Relaxed structures from a DFT study of O on Ge's site at the extrinsic stacking fault on (111) in Ge (Fd-3m)

They can include metastable forms, forms that only their symmetry keeps from distorting, and reference structures, such as a clean host or a free molecule. Many lattices were held, and may come from another functional. Learned potentials proposed many of the starting structures, and made any amorphous part.

A periodic cell with the fault and a point defect at one site (167 Ge and 1 O atoms), relaxed in r2SCAN:
168
Lattice="12.0491 -6.9566 0 0 13.9131 0 0 0 22.9983" pbc="T T T"
Ge 5.95 3.434 0.098
Ge 9.966 -3.49 2.417
Ge 3.968 -0.072 2.429
Ge 8.001 -0.003 2.448
Ge 1.921 3.471 2.424
Ge 3.999 6.928 2.447
Ge 12.021 6.939 2.424
Ge 1.962 10.374 2.417
Ge 12.026 -0.034 2.454
Ge 9.997 3.458 2.455
Ge 7.994 6.926 2.454
Ge 5.985 10.431 2.454
Ge 5.886 3.397 2.613
Ge 11.966 -4.641 3.218
Ge 1.965 12.682 3.218
Ge 5.998 -1.157 3.282
Ge 10.007 -1.176 3.256
Ge 7.99 2.307 3.298
Ge 12.008 2.284 3.263
Ge 1.997 5.77 3.281
Ge 5.994 5.764 3.296
Ge 10.021 5.785 3.252
Ge 3.986 9.252 3.256
Ge 7.983 9.256 3.263
Ge 3.769 2.179 3.384
O 3.361 1.967 5.187
Ge 8.017 -4.598 5.72
Ge 12.012 -4.609 5.664
Ge 10.048 -1.149 5.713
Ge 5.978 -0.989 5.739
Ge 8.037 2.333 5.75
Ge 2.132 5.668 5.738
Ge 6.042 5.789 5.748
Ge 10.07 5.811 5.705
Ge 0.03 9.24 5.72
Ge 4.03 9.273 5.713
Ge 2.02 12.708 5.664
Ge 2.045 1.182 6.244
Ge 10.041 -5.778 6.534
Ge 4.045 -2.303 6.522
Ge 8 -2.241 6.538
Ge 0.029 4.649 6.522
Ge 8.081 4.662 6.532
Ge 2.061 8.046 6.537
Ge 0.021 11.584 6.534
Ge 10.054 1.16 6.554
Ge 5.909 1.412 6.566
Ge 4.178 4.412 6.566
Ge 6.032 8.122 6.554
Ge 2.13 1.227 8.834
Ge 10.081 -5.781 9.009
Ge 4.033 -2.311 9
Ge 8.05 -2.293 9.013
Ge 6.074 1.192 9.018
Ge 10.071 1.173 9.025
Ge 0.017 4.643 9
Ge 4.072 4.658 9.019
Ge 8.072 4.657 9.013
Ge 2.042 8.113 9.013
Ge 6.054 8.131 9.025
Ge 0.037 11.616 9.009
Ge 8.066 -4.62 9.833
Ge 2.044 -1.09 9.768
Ge 6.033 -1.142 9.828
Ge 10.063 -1.148 9.839
Ge 0.08 2.311 9.768
Ge 2.03 5.791 9.827
Ge 10.074 5.813 9.835
Ge 0.035 9.29 9.832
Ge 4.04 9.285 9.839
Ge 4.071 2.346 9.868
Ge 8.07 2.344 9.853
Ge 6.068 5.812 9.852
Ge 2.03 -1.127 12.247
Ge 0.041 2.316 12.246
Ge 8.054 -4.628 12.288
Ge 10.06 -1.152 12.292
Ge 6.037 -1.145 12.286
Ge 4.028 2.322 12.313
Ge 8.054 2.333 12.304
Ge 2.03 5.796 12.285
Ge 6.05 5.804 12.303
Ge 10.065 5.808 12.29
Ge 0.022 9.284 12.288
Ge 4.035 9.284 12.292
Ge 6.042 -3.468 13.11
Ge 10.074 -3.481 13.089
Ge 0.022 0.009 13.107
Ge 4.029 0.005 13.121
Ge 8.047 0.008 13.113
Ge 2.021 3.481 13.12
Ge 6.039 3.484 13.125
Ge 10.062 3.489 13.119
Ge 0.021 6.962 13.11
Ge 4.032 6.961 13.113
Ge 8.056 6.965 13.119
Ge 2.025 10.46 13.089
Ge 6.03 -3.477 15.593
Ge 10.053 -3.482 15.579
Ge 0.002 -0.001 15.596
Ge 4.016 -0.002 15.6
Ge 8.034 0.001 15.597
Ge 2.009 3.475 15.599
Ge 6.03 3.479 15.605
Ge 10.047 3.479 15.6
Ge 0.006 6.956 15.593
Ge 4.021 6.954 15.596
Ge 8.039 6.957 15.6
Ge 2.013 10.443 15.579
Ge 8.04 -4.635 16.412
Ge 2.008 -1.16 16.421
Ge 6.025 -1.158 16.422
Ge 10.044 -1.163 16.41
Ge 0.002 2.316 16.421
Ge 4.02 2.318 16.422
Ge 8.038 2.319 16.427
Ge 2.012 5.793 16.421
Ge 6.03 5.798 16.427
Ge 10.04 5.794 16.434
Ge 0.008 9.276 16.412
Ge 4.017 9.276 16.411
Ge 12.035 -4.648 18.88
Ge 6.01 -1.162 18.882
Ge 10.03 -1.167 18.873
Ge 4.008 2.312 18.881
Ge 8.023 2.311 18.89
Ge 12.043 2.309 18.875
Ge 2.001 5.783 18.882
Ge 6.016 5.79 18.89
Ge 10.018 5.782 18.899
Ge 4.006 9.267 18.873
Ge 8.023 9.272 18.874
Ge 1.993 12.745 18.88
Ge 8.018 -2.322 19.692
Ge 12.035 -2.328 19.695
Ge 1.997 1.152 19.694
Ge 6.013 1.156 19.711
Ge 10.035 1.15 19.701
Ge 4.011 4.626 19.71
Ge 8.004 4.619 19.742
Ge 12.034 4.626 19.7
Ge 1.999 8.102 19.692
Ge 6.015 8.113 19.701
Ge 10.025 8.106 19.7
Ge 4.002 11.585 19.697
Ge 8.002 -2.324 22.151
Ge 12.019 -2.335 22.155
Ge 1.983 1.144 22.151
Ge 10.024 1.143 22.166
Ge 5.999 1.15 22.176
Ge 3.997 4.618 22.175
Ge 7.972 4.601 22.222
Ge 12.019 4.618 22.158
Ge 1.99 8.09 22.151
Ge 6.003 8.108 22.166
Ge 10.011 8.097 22.158
Ge 3.988 11.576 22.157
Ge 10.003 -3.491 22.963
Ge 3.99 -0.015 22.971
Ge 8.011 -0.009 22.985
Ge 12.034 -0.021 22.987
Ge 1.982 3.462 22.968
Ge 10.012 3.461 22.993
Ge 3.999 6.941 22.985
Ge 8.004 6.939 22.993
Ge 12.025 6.941 22.967
Ge 1.98 10.406 22.963
Ge 6 10.43 22.987

A periodic cell with the fault and a point defect at one site (167 Ge and 1 O atoms), relaxed in r2SCAN:
168
Lattice="12.0491 -6.9566 0 0 13.9131 0 0 0 22.9983" pbc="T T T"
Ge 11.815 6.821 0.272
Ge 10.171 -3.647 2.442
Ge 6.046 -3.47 2.433
Ge 8.094 -0.045 2.432
Ge 4.089 0.053 2.44
Ge 2.091 3.513 2.44
Ge 6.072 3.505 2.426
Ge 10.048 3.485 2.39
Ge 0.019 6.969 2.433
Ge 4.009 7.03 2.433
Ge 8.043 6.958 2.39
Ge 1.929 10.629 2.442
Ge 10.193 5.885 2.92
O 0.711 0.408 2.959
Ge 8.063 -4.652 3.239
Ge 10.119 -1.257 3.246
Ge 8.066 2.307 3.243
Ge 6.032 5.83 3.244
Ge 0.003 9.307 3.239
Ge 3.972 9.389 3.246
Ge 6.064 -1.157 3.265
Ge 2.009 -0.867 3.346
Ge 0.256 2.17 3.346
Ge 4.089 2.359 3.263
Ge 2.03 5.828 3.265
Ge 10.139 5.853 5.485
Ge 8.068 -4.631 5.698
Ge 10.073 -1.158 5.703
Ge 6.062 -1.144 5.72
Ge 4.05 2.337 5.722
Ge 8.069 2.335 5.695
Ge 2.041 5.82 5.72
Ge 6.058 5.819 5.695
Ge 0.024 9.3 5.698
Ge 4.035 9.301 5.703
Ge 2.039 -1.117 5.779
Ge 0.054 2.322 5.779
Ge 8.115 4.684 6.43
Ge 10.075 -5.809 6.506
Ge 4.053 -2.302 6.542
Ge 8.067 -2.314 6.535
Ge 6.058 1.181 6.539
Ge 10.074 1.17 6.521
Ge 0.033 4.659 6.542
Ge 4.053 4.655 6.539
Ge 2.03 8.142 6.534
Ge 6.051 8.138 6.521
Ge 0.008 11.628 6.506
Ge 2.059 1.187 6.611
Ge 8.074 4.66 8.944
Ge 10.062 -5.802 8.996
Ge 4.034 -2.306 9.022
Ge 8.052 -2.314 9.015
Ge 6.046 1.172 9.018
Ge 10.058 1.163 9.005
Ge 0.021 4.645 9.022
Ge 4.039 4.649 9.018
Ge 2.023 8.129 9.015
Ge 6.037 8.128 9.005
Ge 0.007 11.613 8.996
Ge 2.04 1.177 9.071
Ge 8.052 -4.636 9.826
Ge 2.019 -1.156 9.845
Ge 6.044 -1.15 9.841
Ge 10.057 -1.153 9.839
Ge 0.01 2.325 9.845
Ge 8.054 2.343 9.815
Ge 2.027 5.808 9.841
Ge 6.056 5.803 9.815
Ge 10.055 5.804 9.839
Ge 0.011 9.29 9.826
Ge 4.031 9.285 9.839
Ge 4.047 2.336 9.862
Ge 8.042 -4.637 12.285
Ge 2.015 -1.159 12.299
Ge 6.033 -1.153 12.296
Ge 10.05 -1.157 12.295
Ge 0.004 2.324 12.299
Ge 4.03 2.326 12.311
Ge 8.039 2.333 12.28
Ge 2.019 5.801 12.296
Ge 6.041 5.795 12.28
Ge 10.047 5.8 12.294
Ge 0.006 9.282 12.285
Ge 4.024 9.281 12.295
Ge 6.033 -3.476 13.114
Ge 10.043 -3.478 13.121
Ge 0.004 0.002 13.117
Ge 4.021 0.003 13.125
Ge 8.04 0.009 13.108
Ge 2.013 3.481 13.125
Ge 6.031 3.481 13.132
Ge 10.046 3.48 13.114
Ge 0.007 6.962 13.114
Ge 4.029 6.958 13.108
Ge 8.037 6.959 13.115
Ge 2.01 10.436 13.121
Ge 10.032 -3.489 15.602
Ge 4.007 -0.006 15.609
Ge 8.026 -0.004 15.592
Ge 12.042 -0.006 15.597
Ge 1.999 3.473 15.609
Ge 6.006 3.467 15.619
Ge 10.03 3.471 15.595
Ge 8.021 6.95 15.595
Ge 4.01 6.952 15.592
Ge 12.041 6.952 15.6
Ge 1.995 10.432 15.602
Ge 6.017 10.431 15.597
Ge 12.042 -4.646 16.433
Ge 6.02 -1.165 16.425
Ge 10.033 -1.169 16.415
Ge 8.022 2.311 16.423
Ge 12.037 2.314 16.425
Ge 2.002 5.796 16.425
Ge 6.013 5.791 16.423
Ge 10.03 5.79 16.412
Ge 4.005 9.273 16.415
Ge 8.023 9.267 16.425
Ge 1.997 12.751 16.433
Ge 3.99 2.303 16.461
Ge 12.031 -4.657 18.898
Ge 6.011 -1.173 18.888
Ge 10.026 -1.182 18.873
Ge 3.96 2.286 18.941
Ge 8.009 2.305 18.879
Ge 12.023 2.306 18.885
Ge 1.99 5.791 18.888
Ge 6.001 5.782 18.879
Ge 10.016 5.782 18.868
Ge 3.99 9.273 18.873
Ge 8.009 9.258 18.885
Ge 1.984 12.746 18.899
Ge 8.021 -2.338 19.706
Ge 12.035 -2.333 19.707
Ge 6.002 1.145 19.708
Ge 10.016 1.133 19.685
Ge 3.993 4.624 19.708
Ge 8.011 4.624 19.692
Ge 12.02 4.633 19.696
Ge 1.986 8.115 19.705
Ge 5.99 8.106 19.686
Ge 10.023 8.092 19.696
Ge 3.998 11.588 19.707
Ge 1.936 1.117 19.81
Ge 10 1.106 22.137
Ge 8.015 4.627 22.148
Ge 5.958 8.106 22.137
Ge 8.021 -2.359 22.17
Ge 12.034 -2.344 22.169
Ge 5.987 1.144 22.166
Ge 3.985 4.611 22.166
Ge 11.991 4.625 22.159
Ge 1.968 8.124 22.169
Ge 10.002 8.07 22.159
Ge 3.988 11.592 22.169
Ge 1.836 1.058 22.329
Ge 10.011 3.412 22.939
Ge 7.961 6.962 22.939
Ge 10.038 -3.529 22.981
Ge 3.965 -0.001 22.99
Ge 7.998 -0.039 22.974
Ge 12.023 -0.019 22.973
Ge 1.983 3.433 22.99
Ge 6.012 3.47 22.968
Ge 3.966 6.945 22.974
Ge 5.996 10.42 22.973
Ge 1.964 10.455 22.98

A periodic cell with the fault and a point defect at one site (167 Ge and 1 O atoms), relaxed in r2SCAN:
168
Lattice="12.0491 -6.9566 0 0 13.9131 0 0 0 22.9983" pbc="T T T"
Ge 4.009 -0.006 0.029
Ge 2.001 3.471 0.029
Ge 0.248 0.14 2.141
Ge 6.059 -3.463 2.441
Ge 10.091 -3.5 2.432
Ge 8.09 0.011 2.438
Ge 6.042 3.486 2.446
Ge 10.072 3.523 2.422
Ge 0.033 6.974 2.441
Ge 4.056 6.996 2.438
Ge 8.09 6.957 2.422
Ge 2.016 10.485 2.433
Ge 4.094 -0.008 2.477
Ge 2.043 3.546 2.477
Ge 10.221 5.898 3.08
Ge 8.067 -4.636 3.243
Ge 10.087 -1.169 3.242
Ge 8.07 2.345 3.246
Ge 6.068 5.812 3.246
Ge 0.021 9.3 3.243
Ge 4.034 9.316 3.242
Ge 2.054 -1.115 3.256
Ge 6.098 -1.149 3.277
Ge 0.064 2.332 3.256
Ge 4.038 2.329 3.264
Ge 2.056 5.852 3.277
Ge 10.119 5.839 5.598
Ge 8.056 -4.634 5.704
Ge 6.063 -1.151 5.728
Ge 10.068 -1.159 5.705
Ge 2.031 -1.138 5.717
Ge 0.032 2.323 5.717
Ge 4.04 2.329 5.718
Ge 8.059 2.33 5.703
Ge 2.038 5.821 5.728
Ge 6.051 5.81 5.703
Ge 0.018 9.288 5.704
Ge 4.033 9.294 5.706
Ge 10.069 -5.792 6.517
Ge 4.044 -2.303 6.532
Ge 8.065 -2.318 6.541
Ge 2.036 1.172 6.549
Ge 6.05 1.174 6.537
Ge 10.064 1.164 6.528
Ge 0.03 4.649 6.532
Ge 4.045 4.648 6.537
Ge 8.094 4.669 6.47
Ge 2.028 8.138 6.541
Ge 6.043 8.128 6.529
Ge 0.022 11.611 6.517
Ge 10.055 -5.798 9.004
Ge 4.029 -2.314 9.014
Ge 8.047 -2.319 9.02
Ge 2.021 1.164 9.026
Ge 6.037 1.165 9.016
Ge 10.049 1.158 9.013
Ge 0.014 4.641 9.014
Ge 4.03 4.64 9.016
Ge 8.061 4.65 8.973
Ge 2.018 8.123 9.02
Ge 6.031 8.118 9.013
Ge 0.009 11.601 9.004
Ge 8.042 -4.639 9.832
Ge 2.017 -1.16 9.838
Ge 6.035 -1.156 9.839
Ge 10.052 -1.161 9.842
Ge 0.007 2.322 9.838
Ge 4.027 2.322 9.844
Ge 8.04 2.331 9.824
Ge 2.02 5.8 9.839
Ge 6.042 5.792 9.824
Ge 10.052 5.801 9.834
Ge 0.006 9.28 9.832
Ge 4.024 9.28 9.842
Ge 6.022 -1.161 12.295
Ge 10.042 -1.166 12.297
Ge 0 2.316 12.294
Ge 4.014 2.314 12.299
Ge 8.024 2.319 12.286
Ge 2.009 5.791 12.295
Ge 6.023 5.784 12.286
Ge 10.039 5.793 12.29
Ge 0 9.273 12.288
Ge 4.014 9.275 12.297
Ge 8.033 9.273 12.288
Ge 2.008 12.75 12.295
Ge 10.04 -3.488 13.125
Ge 4.012 -0.003 13.128
Ge 8.031 -0.003 13.112
Ge 2.007 3.471 13.128
Ge 6.013 3.468 13.139
Ge 10.034 3.468 13.102
Ge -0.001 6.952 13.114
Ge 4.015 6.952 13.112
Ge 8.022 6.952 13.102
Ge 12.047 6.953 13.113
Ge 2.002 10.434 13.125
Ge 6.022 10.431 13.114
Ge 10.032 -3.498 15.61
Ge 3.999 -0.01 15.614
Ge 8.017 -0.016 15.596
Ge 12.036 -0.015 15.595
Ge 1.994 3.464 15.614
Ge 5.988 3.454 15.631
Ge 10.017 3.455 15.577
Ge 3.997 6.946 15.595
Ge 8.003 6.944 15.576
Ge 12.034 6.945 15.594
Ge 1.989 10.433 15.61
Ge 6.007 10.427 15.595
Ge 12.044 -4.658 16.443
Ge 6.011 -1.173 16.431
Ge 10.027 -1.174 16.42
Ge 8.011 2.301 16.422
Ge 12.027 2.305 16.412
Ge 1.992 5.788 16.431
Ge 6.001 5.784 16.421
Ge 10.009 5.777 16.367
Ge 3.999 9.267 16.42
Ge 8.012 9.259 16.412
Ge 1.99 12.755 16.443
Ge 3.971 2.29 16.493
Ge 9.993 5.767 18.806
Ge 12.043 -4.674 18.911
Ge 6 -1.182 18.894
Ge 10.022 -1.187 18.88
Ge 7.999 2.296 18.879
Ge 12.015 2.291 18.869
Ge 1.978 5.785 18.894
Ge 5.99 5.777 18.879
Ge 3.985 9.27 18.88
Ge 7.994 9.257 18.869
Ge 1.975 12.763 18.911
Ge 3.934 2.27 18.987
Ge 11.998 4.627 19.626
Ge 10.008 8.073 19.626
Ge 8.017 -2.347 19.705
Ge 12.027 -2.346 19.712
Ge 5.992 1.136 19.716
Ge 10.011 1.133 19.694
Ge 3.981 4.619 19.716
Ge 8 4.616 19.687
Ge 1.978 8.113 19.705
Ge 5.989 8.1 19.694
Ge 3.984 11.585 19.713
Ge 1.908 1.099 19.932
Ge 10.024 1.129 22.149
Ge 7.963 4.595 22.148
Ge 11.8 4.786 22.059
Ge 10.046 7.824 22.058
Ge 5.992 8.114 22.149
Ge 8.082 -2.433 22.164
Ge 6.018 1.125 22.169
Ge -0.001 4.606 22.172
Ge 3.985 4.646 22.169
Ge 1.936 8.212 22.164
Ge 3.99 11.606 22.172
O 11.368 6.562 22.408
Ge 1.856 1.069 22.502
Ge 10.124 -3.675 22.969
Ge 8.044 -0.074 22.98
Ge 12.035 -0.014 22.98
Ge 9.963 3.447 22.973
Ge 5.98 3.451 22.987
Ge 7.968 6.901 22.973
Ge 3.96 7 22.98
Ge 6.008 10.426 22.981
Ge 1.882 10.602 22.97

A periodic cell with the fault and a point defect at one site (167 Ge and 1 O atoms), relaxed in r2SCAN:
168
Lattice="12.0491 -6.9566 0 0 13.9131 0 0 0 22.9983" pbc="T T T"
Ge 0 -0.001 2.448
Ge 4.016 -0.009 2.425
Ge 8.032 0 2.448
Ge 2.001 3.482 2.424
Ge 6.032 3.482 2.424
Ge 4.016 6.956 2.447
Ge 6.026 -3.479 2.454
Ge 10.04 -3.479 2.454
Ge 10.042 3.477 2.454
Ge 0 6.957 2.453
Ge 8.033 6.957 2.453
Ge 2.007 10.433 2.454
Ge 4.017 2.319 3.194
Ge 8.033 -4.638 3.282
Ge 2.011 -1.157 3.265
Ge 6.022 -1.156 3.265
Ge 10.04 -1.158 3.27
Ge 0.004 2.319 3.265
Ge 8.029 2.319 3.265
Ge 2.01 5.793 3.265
Ge 6.024 5.793 3.265
Ge 10.043 5.798 3.27
Ge 0.001 9.275 3.283
Ge 4.017 9.273 3.27
Ge 4.015 2.317 5.631
Ge 2.014 -1.16 5.725
Ge 6.017 -1.159 5.725
Ge 10.034 -1.157 5.729
Ge 0.003 2.323 5.725
Ge 8.027 2.323 5.725
Ge 12.047 2.317 5.748
Ge 2.005 5.79 5.725
Ge 6.026 5.79 5.725
Ge 10.047 5.8 5.729
Ge 4.015 9.267 5.729
Ge 8.031 9.274 5.748
Ge 12.044 -2.316 6.549
Ge 2.038 1.176 6.516
Ge 5.993 1.177 6.516
Ge 4.017 4.601 6.516
Ge 8.039 4.641 6.549
Ge 4.017 11.587 6.549
Ge 10.053 -5.795 6.557
Ge 8.024 -2.31 6.557
Ge 10.027 1.161 6.558
Ge 2.012 8.103 6.557
Ge 6.02 8.103 6.558
Ge 0.008 11.603 6.557
Ge 10.12 -5.777 9.036
Ge 7.977 -2.263 9.037
Ge 12.026 -2.306 9.028
Ge 9.964 1.179 9.038
Ge 2.253 1.3 8.987
Ge 5.781 1.301 8.989
Ge 4.017 4.355 8.988
Ge 8.058 4.651 9.027
Ge 2.03 8.038 9.037
Ge 6.004 8.038 9.037
Ge 4.017 11.567 9.028
Ge 0.057 11.651 9.037
O 4.016 2.318 9.119
Ge 8.033 -4.638 9.85
Ge 2.1 -1.071 9.869
Ge 5.933 -1.072 9.869
Ge 10.017 -1.146 9.864
Ge 0.123 2.353 9.869
Ge 7.911 2.354 9.87
Ge 2.039 5.673 9.869
Ge 5.995 5.673 9.869
Ge 10.066 5.811 9.864
Ge 4.016 9.246 9.864
Ge 0.001 9.275 9.85
Ge 4.018 2.318 12.107
Ge 8.034 -4.638 12.305
Ge 10.035 -1.156 12.315
Ge 2.046 -1.133 12.328
Ge 5.989 -1.133 12.328
Ge 0.043 2.336 12.328
Ge 7.992 2.337 12.329
Ge 2.015 5.751 12.328
Ge 6.021 5.751 12.328
Ge 10.049 5.801 12.316
Ge 0.002 9.275 12.305
Ge 4.018 9.266 12.315
Ge 6.023 -3.468 13.115
Ge 10.052 -3.483 13.115
Ge 0.012 0.005 13.122
Ge 8.022 0.006 13.122
Ge 10.031 3.473 13.115
Ge 0.01 6.948 13.115
Ge 4.017 6.942 13.121
Ge 8.024 6.949 13.115
Ge 2.011 10.445 13.115
Ge 4.017 0.081 13.154
Ge 2.08 3.436 13.154
Ge 5.953 3.435 13.155
Ge 6.026 -3.474 15.6
Ge 10.047 -3.482 15.6
Ge 0.004 0.001 15.605
Ge 4.018 0.005 15.628
Ge 8.032 0.001 15.605
Ge 2.015 3.475 15.628
Ge 6.021 3.475 15.629
Ge 10.038 3.475 15.6
Ge 0.006 6.954 15.6
Ge 4.018 6.953 15.605
Ge 8.03 6.954 15.6
Ge 2.009 10.439 15.6
Ge 8.035 -4.638 16.419
Ge 2.009 -1.159 16.434
Ge 6.028 -1.159 16.434
Ge 10.043 -1.16 16.419
Ge 0.003 2.317 16.434
Ge 8.035 2.317 16.434
Ge 2.012 5.797 16.434
Ge 6.025 5.797 16.434
Ge 10.043 5.797 16.419
Ge 0.002 9.275 16.42
Ge 4.019 9.275 16.419
Ge 4.019 2.319 16.458
Ge 8.034 -4.639 18.882
Ge 12.046 -4.641 18.891
Ge 6.029 -1.163 18.891
Ge 10.041 -1.16 18.88
Ge 4.017 2.318 18.906
Ge 8.037 2.316 18.891
Ge 2.009 5.8 18.891
Ge 6.026 5.8 18.891
Ge 10.042 5.797 18.88
Ge 0.001 9.274 18.882
Ge 4.017 9.274 18.88
Ge 2.005 12.751 18.891
Ge 8.037 -2.322 19.707
Ge 12.048 -2.318 19.701
Ge 2.007 1.157 19.71
Ge 6.029 1.157 19.709
Ge 10.046 1.157 19.707
Ge 4.018 4.641 19.709
Ge 8.037 4.639 19.701
Ge 12.047 4.635 19.707
Ge 2.009 8.119 19.706
Ge 6.026 8.119 19.707
Ge 10.039 8.114 19.707
Ge 4.018 11.59 19.702
Ge 8.035 -2.321 22.167
Ge 12.044 -2.316 22.16
Ge 2.005 1.156 22.165
Ge 6.029 1.156 22.164
Ge 10.044 1.158 22.167
Ge 4.017 4.641 22.164
Ge 8.039 4.64 22.16
Ge 12.047 4.635 22.168
Ge 2.008 8.118 22.167
Ge 6.026 8.118 22.167
Ge 10.039 8.114 22.167
Ge 4.017 11.587 22.16
Ge 6.027 -3.478 22.99
Ge 10.042 -3.48 22.99
Ge 4.017 -0.007 22.97
Ge 8.036 -0.002 22.987
Ge 2.003 3.481 22.97
Ge 6.031 3.481 22.97
Ge 10.042 3.477 22.99
Ge 0.002 6.957 22.99
Ge 4.017 6.959 22.986
Ge 8.033 6.957 22.99
Ge 2.008 10.435 22.99
Ge -0.001 13.911 22.987

A periodic cell with the fault and a point defect at one site (167 Ge and 1 O atoms), relaxed in r2SCAN:
168
Lattice="12.0491 -6.9566 0 0 13.9131 0 0 0 22.9983" pbc="T T T"
Ge 10.016 -3.489 2.431
Ge 3.994 -0.014 2.429
Ge 8.01 -0.008 2.45
Ge 1.986 3.465 2.429
Ge 6.001 3.464 2.437
Ge 3.999 6.939 2.45
Ge 12.031 6.945 2.434
Ge 1.987 10.418 2.431
Ge 12.043 -0.024 2.456
Ge 10.015 3.46 2.453
Ge 8.005 6.942 2.453
Ge 6.001 10.44 2.455
Ge 3.991 2.303 3.238
Ge 12.026 -4.647 3.252
Ge 10.021 -1.173 3.258
Ge 5.999 -1.148 3.291
Ge 7.998 2.305 3.285
Ge 12.03 2.3 3.26
Ge 2.006 5.767 3.292
Ge 5.996 5.772 3.285
Ge 10.023 5.786 3.255
Ge 3.995 9.263 3.258
Ge 8.007 9.268 3.26
Ge 1.989 12.737 3.252
Ge 12.02 -4.65 5.708
Ge 10.014 -1.177 5.717
Ge 3.923 2.265 5.689
Ge 12.019 2.293 5.72
Ge 10.025 5.788 5.711
Ge 3.988 9.26 5.717
Ge 7.995 9.261 5.72
Ge 1.984 12.734 5.708
Ge 5.985 -1.138 5.769
Ge 7.974 2.308 5.76
Ge 2.007 5.752 5.77
Ge 5.987 5.751 5.761
Ge 7.998 -2.323 6.541
Ge 12.019 -2.337 6.548
Ge 10 1.141 6.54
Ge 12.028 4.616 6.531
Ge 1.988 8.088 6.542
Ge 5.988 8.089 6.54
Ge 10.011 8.108 6.532
Ge 3.986 11.577 6.548
Ge 1.932 1.115 6.587
Ge 5.924 1.2 6.628
Ge 4.002 4.53 6.628
Ge 8.026 4.633 6.553
Ge 12.023 -2.372 9.027
Ge 7.97 -2.268 9.015
Ge 10.007 1.132 9.015
Ge 2.157 1.245 9.047
Ge 8.048 4.646 9.03
Ge 12.043 4.61 9.005
Ge 2.021 8.035 9.015
Ge 5.984 8.1 9.015
Ge 10.014 8.124 9.005
Ge 3.957 11.598 9.027
Ge 5.873 1.346 9.166
Ge 4.103 4.413 9.167
Ge 10.023 -1.179 9.84
Ge 1.96 -1.102 9.786
Ge 0.026 2.248 9.787
Ge 12.043 2.271 9.831
Ge 10.05 5.802 9.836
Ge 3.991 9.269 9.841
Ge 7.989 9.293 9.831
Ge 5.931 -1.082 9.853
Ge 8.023 2.341 9.864
Ge 2.029 5.677 9.854
Ge 6.039 5.777 9.865
O 4.658 2.688 10.143
Ge 4.146 2.393 12.059
Ge 2.007 -1.152 12.237
Ge 0.006 2.313 12.237
Ge 8.046 -4.623 12.285
Ge 6.035 -1.164 12.292
Ge 10.044 -1.153 12.29
Ge 8.073 2.333 12.307
Ge 2.01 5.808 12.293
Ge 6.057 5.824 12.307
Ge 10.06 5.807 12.289
Ge 0.02 9.278 12.285
Ge 4.024 9.274 12.29
Ge 4.025 0.05 12.985
Ge 2.056 3.459 12.985
Ge 6.031 -3.481 13.112
Ge 10.063 -3.473 13.1
Ge 0.018 0.01 13.103
Ge 8.04 0.008 13.111
Ge 6.074 3.506 13.105
Ge 10.075 3.491 13.119
Ge 0.001 6.963 13.112
Ge 4.027 6.958 13.112
Ge 8.061 6.979 13.119
Ge 2.025 10.451 13.1
Ge 4.019 0.042 15.51
Ge 2.047 3.458 15.511
Ge 6.029 -3.475 15.589
Ge 10.053 -3.478 15.581
Ge 0.003 0.001 15.58
Ge 8.04 0.001 15.589
Ge 6.031 3.48 15.588
Ge 10.054 3.481 15.597
Ge 0.006 6.957 15.589
Ge 4.022 6.96 15.59
Ge 8.043 6.964 15.597
Ge 2.016 10.443 15.581
Ge 8.042 -4.629 16.416
Ge 10.048 -1.16 16.412
Ge 2.025 -1.143 16.382
Ge 6.013 -1.145 16.379
Ge 0.024 2.323 16.382
Ge 4.028 2.324 16.407
Ge 8.044 2.321 16.411
Ge 2.016 5.778 16.38
Ge 6.033 5.803 16.412
Ge 10.049 5.801 16.417
Ge 0.013 9.277 16.416
Ge 4.021 9.279 16.412
Ge 6.011 -1.156 18.848
Ge 2.006 5.78 18.849
Ge 8.031 -4.637 18.875
Ge 2.014 -1.157 18.851
Ge 10.038 -1.162 18.871
Ge 0.006 2.32 18.852
Ge 4.015 2.316 18.87
Ge 8.033 2.317 18.873
Ge 6.025 5.795 18.874
Ge 10.041 5.795 18.874
Ge 0.001 9.27 18.875
Ge 4.014 9.271 18.871
Ge 10.043 -5.797 19.686
Ge 8.021 -2.314 19.683
Ge 12.046 -2.324 19.686
Ge 2.006 1.156 19.686
Ge 6.023 1.156 19.687
Ge 10.041 1.155 19.697
Ge 4.015 4.635 19.687
Ge 8.033 4.636 19.695
Ge 2.008 8.101 19.683
Ge 6.022 8.116 19.697
Ge 0.003 11.593 19.686
Ge 4.013 11.591 19.685
Ge 8.015 -2.32 22.149
Ge 12.037 -2.328 22.147
Ge 1.997 1.151 22.148
Ge 6.014 1.152 22.15
Ge 2 8.099 22.149
Ge 4.004 11.586 22.147
Ge 10.034 1.148 22.163
Ge 4.006 4.63 22.15
Ge 8.023 4.63 22.157
Ge 12.039 4.629 22.152
Ge 6.013 8.113 22.163
Ge 10.03 8.109 22.152
Ge 10.024 -3.483 22.967
Ge 4.006 -0.01 22.968
Ge 8.019 -0.005 22.982
Ge 12.045 -0.015 22.985
Ge 1.995 3.471 22.968
Ge 6.014 3.47 22.973
Ge 10.028 3.468 22.983
Ge 4.007 6.945 22.982
Ge 8.018 6.948 22.983
Ge 12.038 6.949 22.973
Ge 1.997 10.421 22.967
Ge 6.011 10.436 22.985
